Relaxed structures from a DFT study of the aqueous equilibrium [Ru(NH3)3(H2O)3]³⁺ ⇌ [Ru(NH3)3(OH)(H2O)2]²⁺ + H⁺

They can include metastable forms and fragments. Learned potentials proposed many of the starting structures.

A dissolved species (15 H, 3 N, 3 O and 1 Ru atoms, charge +3, doublet), relaxed in B3LYP-D4 in a continuum of water:
22
pbc="F F F"
Ru -0.032 0.062 0.01
N 1.806 -0.184 -0.907
H 1.804 0.182 -1.865
H 2.089 -1.169 -0.971
H 2.553 0.301 -0.396
N -0.881 -1.479 -1.078
H -1.043 -1.21 -2.055
H -1.784 -1.768 -0.686
H -0.29 -2.319 -1.1
N 0.476 -1.197 1.571
H 0.911 -2.07 1.25
H 1.145 -0.758 2.213
H -0.345 -1.468 2.125
O 0.809 1.65 1.1
O -1.901 0.342 0.935
O -0.56 1.359 -1.564
H -1.902 0.83 1.778
H 1.007 2.462 0.6
H -0.089 2.21 -1.598
H 0.341 1.926 1.907
H -1.507 1.564 -1.656
H -2.605 0.731 0.387

A dissolved species (15 H, 3 N, 3 O and 1 Ru atoms, charge +3, doublet), relaxed in B3LYP-D4 in a continuum of water:
22
pbc="F F F"
Ru 0.068 0.012 0.007
N -0.687 -1.699 -0.875
H -0.438 -2.542 -0.345
H -1.712 -1.692 -0.945
H -0.33 -1.821 -1.829
N -1.172 1.248 -1.094
H -0.846 1.346 -2.063
H -1.224 2.19 -0.692
H -2.137 0.899 -1.145
N -1.276 -0.093 1.577
H -1.293 0.776 2.123
H -2.24 -0.259 1.262
H -1.046 -0.855 2.224
O 1.354 -1.222 1.121
O 0.87 1.743 0.891
O 1.455 0.114 -1.577
H 1.456 2.282 0.33
H 1.884 0.976 -1.722
H 2.087 -1.643 0.637
H 1.325 1.633 1.744
H 1.735 -0.845 1.933
H 2.168 -0.549 -1.562

A dissolved species (15 H, 3 N, 3 O and 1 Ru atoms, charge +3, doublet), relaxed in B3LYP-D4 in a continuum of water:
22
pbc="F F F"
Ru -0.132 -0.104 0.008
N 0.827 1.655 0.544
H 0.657 1.865 1.535
H 1.846 1.616 0.431
H 0.498 2.466 0.008
N 0.355 0.274 -1.969
H 0.381 -0.602 -2.504
H 1.272 0.717 -2.096
H -0.338 0.876 -2.428
N 1.623 -1.159 0.337
H 1.709 -1.464 1.313
H 2.474 -0.631 0.115
H 1.653 -2.009 -0.237
O -1.075 -1.867 -0.569
O -1.961 0.912 -0.315
O -0.683 -0.504 1.999
H -0.027 -0.359 2.705
H -1.927 1.789 -0.735
H -1.154 -2.576 0.093
H -1.52 -0.119 2.313
H -1.938 -1.785 -1.011
H -2.538 1.008 0.463

A dissolved species (15 H, 3 N, 3 O and 1 Ru atoms, charge +3, doublet), relaxed in B3LYP-D4 in a continuum of water:
22
pbc="F F F"
Ru 0.068 0.019 -0.002
N -0.867 -0.714 1.691
H -1.857 -0.938 1.532
H -0.426 -1.576 2.03
H -0.842 -0.037 2.462
N -1.514 1.276 -0.44
H -2.426 0.81 -0.356
H -1.459 1.637 -1.398
H -1.541 2.085 0.191
N -0.69 -1.496 -1.188
H -0.236 -2.395 -0.992
H -0.56 -1.298 -2.186
H -1.698 -1.641 -1.049
O 1.038 0.776 -1.712
O 0.863 1.56 1.187
O 1.7 -1.235 0.424
H 1.777 0.249 -2.062
H 2.207 -1.038 1.232
H 1.252 2.315 0.712
H 2.349 -1.359 -0.29
H 1.355 1.695 -1.658
H 1.505 1.303 1.872

A dissolved species (15 H, 3 N, 3 O and 1 Ru atoms, charge +3, doublet), relaxed in B3LYP-D4 in a continuum of water:
22
pbc="F F F"
Ru 0.101 0.099 -0.011
N -0.565 -0.113 1.941
H -1.451 -0.621 2.035
H -0.693 0.799 2.393
H 0.122 -0.622 2.51
N 0.292 -1.948 -0.246
H -0.577 -2.473 -0.1
H 0.643 -2.192 -1.179
H 0.975 -2.321 0.426
N -1.852 -0.039 -0.696
H -2.13 0.85 -1.128
H -1.972 -0.759 -1.417
H -2.546 -0.231 0.035
O 2.076 0.191 0.683
O 0.764 0.419 -1.988
O -0.029 2.177 0.222
H 2.302 0.93 1.275
H 2.78 0.14 0.013
H 1.697 0.677 -2.09
H 0.592 -0.267 -2.656
H -0.881 2.58 0.464
H 0.353 2.723 -0.487

A dissolved species (15 H, 3 N, 3 O and 1 Ru atoms, charge +3, doublet), relaxed in B3LYP-D4 in a continuum of water:
22
pbc="F F F"
Ru 0.104 -0.114 -0.077
N 0.493 1.8 -0.771
H -0.216 2.492 -0.504
H 1.396 2.154 -0.435
H 0.538 1.814 -1.797
N -1.78 -0.145 -0.938
H -1.708 -0.122 -1.962
H -2.298 -0.999 -0.702
H -2.373 0.649 -0.672
N -0.727 0.694 1.644
H -1.311 0.016 2.146
H -0.006 1.018 2.299
H -1.324 1.506 1.444
O -0.24 -2.085 0.607
O 2.033 -0.13 0.77
O 0.907 -0.903 -1.823
H 0.446 -2.468 1.182
H -1.092 -2.274 1.038
H 2.289 -0.929 1.262
H 2.307 0.629 1.315
H 0.701 -1.83 -2.037
H 1.858 -0.772 -1.988

A dissolved species with 12 outer waters (39 H, 3 N, 15 O and 1 Ru atoms, charge +3, doublet), relaxed in B3LYP-D4 in a continuum of water:
58
pbc="F F F"
Ru -0.154 0.881 -0.478
N 0.857 2.654 -0.897
H 0.892 3.251 -0.065
H 1.826 2.478 -1.195
H 0.388 3.191 -1.638
N 0.648 0.132 -2.248
H 0.59 -0.89 -2.269
H 1.647 0.383 -2.317
H 0.191 0.484 -3.1
N 1.516 0.15 0.544
H 1.311 0.057 1.547
H 2.334 0.759 0.465
H 1.809 -0.769 0.2
O -1.159 -0.874 -0.168
O -1.895 1.575 -1.507
O -0.869 1.695 1.291
H -0.612 1.173 2.11
H -1.701 2.335 -2.119
H -0.712 -1.679 0.244
H -1.846 1.858 1.28
H -2.113 -0.854 0.101
H -2.584 1.87 -0.868
O -3.467 1.913 0.701
H -3.781 0.981 0.751
H -4.195 2.48 0.997
O -0.274 1.384 -4.869
H 0.461 1.506 -5.49
H -0.997 1.024 -5.406
O -0.134 -2.449 3.583
H -0.961 -2.788 3.961
H 0.566 -2.81 4.149
O -3.757 -0.804 0.603
H -3.932 -1.294 1.423
H -4.376 -1.171 -0.049
O 0.043 -2.94 0.87
H 0.034 -2.831 1.849
H -0.441 -3.781 0.68
O 0.634 1.505 5.683
H -0.009 2.198 5.902
H 1.493 1.956 5.708
O 3.357 1.28 -1.938
H 3.925 1.547 -2.676
H 3.808 0.5 -1.529
O -0.971 3.425 -3.191
H -0.726 2.796 -3.912
H -1.522 4.107 -3.603
O 0.139 0.303 3.249
H -0.03 -0.649 3.423
H 0.308 0.727 4.122
O 2.289 -2.721 -0.698
H 1.911 -2.744 -1.59
H 1.519 -2.854 -0.093
O 4.454 -0.979 -0.815
H 4.808 -0.845 0.077
H 3.704 -1.608 -0.7
O -1.304 -5.259 0.323
H -0.802 -5.86 -0.25
H -2.133 -5.102 -0.156

A dissolved species (14 H, 3 N, 3 O and 1 Ru atoms, charge +2, doublet), relaxed in B3LYP-D4 in a continuum of water:
21
pbc="F F F"
Ru 0.091 0.128 0.099
N 0.776 0.063 -1.909
H 1.751 0.367 -1.99
H 0.736 -0.886 -2.296
H 0.233 0.658 -2.542
N -1.853 0.375 -0.606
H -2.48 -0.357 -0.257
H -2.255 1.268 -0.3
H -1.933 0.357 -1.628
N -0.572 0.122 2.11
H 0.203 -0.027 2.763
H -1.259 -0.616 2.295
H -1.016 1.007 2.373
O 0.402 2.029 0.187
O -0.17 -1.98 0.092
O 2.076 -0.162 0.903
H 0.514 -2.524 0.518
H 2.496 0.679 1.155
H -0.035 2.516 -0.531
H 2.706 -0.589 0.298
H -0.412 -2.43 -0.735

A dissolved species (14 H, 3 N, 3 O and 1 Ru atoms, charge +2, doublet), relaxed in B3LYP-D4 in a continuum of water:
21
pbc="F F F"
Ru -0.092 -0.176 -0.026
N 1.301 -1.435 0.952
H 0.925 -1.812 1.828
H 2.174 -0.954 1.193
H 1.557 -2.238 0.369
N -0.108 1.162 1.57
H -0.719 1.972 1.428
H 0.826 1.538 1.765
H -0.422 0.713 2.437
N -1.428 1.109 -1.06
H -2.223 1.396 -0.48
H -1.822 0.668 -1.897
H -0.967 1.969 -1.371
O -0.02 -1.597 -1.653
O -1.556 -1.196 0.703
O 1.506 0.862 -0.965
H -2.195 -0.646 1.186
H -0.746 -2.243 -1.603
H 2.313 0.375 -1.2
H 1.786 1.734 -0.639
H -0.092 -1.201 -2.538

A dissolved species (14 H, 3 N, 3 O and 1 Ru atoms, charge +2, doublet), relaxed in B3LYP-D4 in a continuum of water:
21
pbc="F F F"
Ru 0.13 -0.105 0.098
N -1.686 -0.691 1.031
H -2.181 -1.418 0.505
H -1.504 -1.077 1.962
H -2.349 0.08 1.158
N 0.057 1.681 1.168
H 0.686 1.64 1.977
H -0.874 1.906 1.535
H 0.349 2.492 0.613
N 1.884 0.488 -0.926
H 2.629 0.787 -0.29
H 1.708 1.274 -1.559
H 2.27 -0.27 -1.498
O 1.148 -0.868 1.546
O 0.278 -1.957 -1.003
O -0.997 0.772 -1.478
H -1.814 1.255 -1.267
H 1.694 -1.608 1.23
H -0.215 -2.704 -0.623
H -1.191 0.221 -2.254
H -0.023 -1.896 -1.926

A dissolved species (14 H, 3 N, 3 O and 1 Ru atoms, charge +2, doublet), relaxed in B3LYP-D4 in a continuum of water:
21
pbc="F F F"
Ru -0.047 -0.135 0.106
N 1.437 -1.587 -0.291
H 2.105 -1.662 0.482
H 1.045 -2.522 -0.437
H 1.981 -1.365 -1.131
N -1.449 1.408 0.506
H -2.196 1.064 1.116
H -1.018 2.2 0.994
H -1.904 1.792 -0.328
N -1.044 -0.569 -1.67
H -0.409 -0.656 -2.47
H -1.54 -1.463 -1.594
H -1.746 0.128 -1.936
O 1.02 0.257 1.943
O 1.166 1.285 -0.909
O -1.172 -1.424 0.995
H -0.73 -1.794 1.777
H 0.457 0.216 2.735
H 0.742 1.963 -1.462
H 1.862 1.732 -0.4
H 1.439 1.134 1.973

A dissolved species (14 H, 3 N, 3 O and 1 Ru atoms, charge +2, doublet), relaxed in B3LYP-D4 in a continuum of water:
21
pbc="F F F"
Ru 0.062 0.113 0.069
N 0.595 -0.017 -1.937
H -0.026 -0.654 -2.447
H 1.55 -0.35 -2.097
H 0.522 0.895 -2.4
N 1.917 -0.77 0.613
H 2.458 -1.14 -0.174
H 1.807 -1.547 1.273
H 2.518 -0.08 1.075
N -1.795 0.997 -0.463
H -1.677 1.855 -1.011
H -2.366 1.252 0.349
H -2.372 0.37 -1.032
O 0.925 1.833 0.204
O -0.541 0.117 2.117
O -0.855 -1.802 -0.121
H 0.303 2.524 0.487
H -1.65 -1.97 0.412
H 0.168 0.226 2.773
H -1.234 0.749 2.376
H -0.308 -2.603 -0.066

A dissolved species (14 H, 3 N, 3 O and 1 Ru atoms, charge +2, doublet), relaxed in B3LYP-D4 in a continuum of water:
21
pbc="F F F"
Ru -0.102 -0.152 0.036
N 1.129 -0.414 -1.671
H 0.853 -1.252 -2.193
H 1.11 0.363 -2.338
H 2.111 -0.548 -1.41
N -0.949 1.536 -0.839
H -0.908 2.35 -0.216
H -0.507 1.826 -1.717
H -1.942 1.39 -1.052
N -1.251 0.112 1.795
H -1.076 1.014 2.249
H -1.044 -0.612 2.489
H -2.257 0.067 1.611
O 1.4 1.06 0.926
O 0.743 -1.879 1.025
O -1.454 -1.322 -0.683
H 1.677 -2.055 0.821
H 1.987 0.644 1.58
H -1.754 -1.055 -1.568
H 0.273 -2.698 0.789
H 1.958 1.624 0.365

A dissolved species (14 H, 3 N, 3 O and 1 Ru atoms, charge +2, doublet), relaxed in B3LYP-D4 in a continuum of water:
21
pbc="F F F"
Ru 0.178 -0.042 0.055
N -0.145 1.876 0.8
H 0.681 2.204 1.312
H -0.324 2.566 0.063
H -0.934 1.94 1.451
N 1.241 0.695 -1.618
H 1.676 -0.061 -2.155
H 0.631 1.205 -2.265
H 1.991 1.341 -1.354
N -0.958 -0.813 1.676
H -1.778 -0.245 1.911
H -0.385 -0.865 2.524
H -1.302 -1.763 1.498
O 1.782 -0.136 1.12
O 0.567 -2.011 -0.739
O -1.603 0.106 -1.095
H -1.814 -0.614 -1.712
H 0.535 -2.728 -0.083
H 2.437 -0.726 0.712
H -2.434 0.354 -0.657
H -0.043 -2.283 -1.446

A dissolved species (14 H, 3 N, 3 O and 1 Ru atoms, charge +2, doublet), relaxed in B3LYP-D4 in a continuum of water:
21
pbc="F F F"
Ru 0.051 -0.225 0.081
N 0.439 1.789 -0.532
H -0.268 2.177 -1.163
H 0.523 2.439 0.255
H 1.329 1.833 -1.039
N -0.895 -0.646 -1.724
H -0.234 -0.747 -2.502
H -1.409 -1.532 -1.664
H -1.572 0.066 -2.015
N -1.735 0.458 0.893
H -1.586 1.017 1.74
H -2.329 -0.334 1.161
H -2.288 1.032 0.248
O -0.34 -2.067 0.591
O 1.009 0.214 1.968
O 1.936 -0.719 -0.752
H -0.064 -2.266 1.501
H 0.9 -0.472 2.648
H 1.968 0.354 1.899
H 2.609 -1.01 -0.113
H 1.958 -1.361 -1.482

A dissolved species with 12 outer waters (38 H, 3 N, 15 O and 1 Ru atoms, charge +2, doublet), relaxed in B3LYP-D4 in a continuum of water:
57
pbc="F F F"
Ru -0.026 0.266 0.32
N -1.809 -0.454 1.228
H -2.479 -0.857 0.567
H -1.6 -1.183 1.913
H -2.312 0.288 1.725
N 0.132 1.591 1.932
H 0.558 1.144 2.752
H -0.792 1.935 2.213
H 0.7 2.415 1.719
N 1.795 1.014 -0.484
H 2.525 1.078 0.234
H 1.683 1.951 -0.879
H 2.179 0.433 -1.231
O 0.898 -1.2 1.27
O -0.35 -0.904 -1.355
O -1.009 1.801 -0.729
H -1.997 1.679 -0.791
H 1.756 -1.405 0.845
H -0.863 -1.753 -1.306
H -0.65 1.893 -1.658
H 0.245 -0.883 -2.151
O -3.641 1.379 -0.683
H -4.205 1.858 -1.308
H -3.807 0.416 -0.84
O 3.864 0.563 1.789
H 4.711 0.824 2.18
H 3.284 0.302 2.546
O -0.488 -3.494 1.331
H 0.128 -4.241 1.329
H 0.083 -2.673 1.333
O 3.524 -1.61 0.175
H 4.007 -2.389 0.489
H 3.815 -0.863 0.755
O 3.688 -1.146 -2.524
H 4.35 -0.452 -2.664
H 3.68 -1.305 -1.547
O -1.837 -3.07 -0.954
H -1.386 -3.344 -0.108
H -1.783 -3.83 -1.553
O 1.23 -0.575 -3.466
H 2.163 -0.786 -3.189
H 1.058 -1.09 -4.269
O -3.992 -1.323 -1.054
H -4.728 -1.708 -0.554
H -3.28 -2.005 -1.031
O 0.15 1.975 -3.117
H -0.414 2.201 -3.872
H 0.542 1.098 -3.334
O -3.063 2.306 1.902
H -3.439 2.027 1.038
H -3.826 2.49 2.47
O -1.398 4.278 0.696
H -2.017 3.764 1.255
H -1.078 3.591 0.08
O 1.929 -0.29 3.552
H 2.096 -0.963 4.228
H 1.5 -0.764 2.787
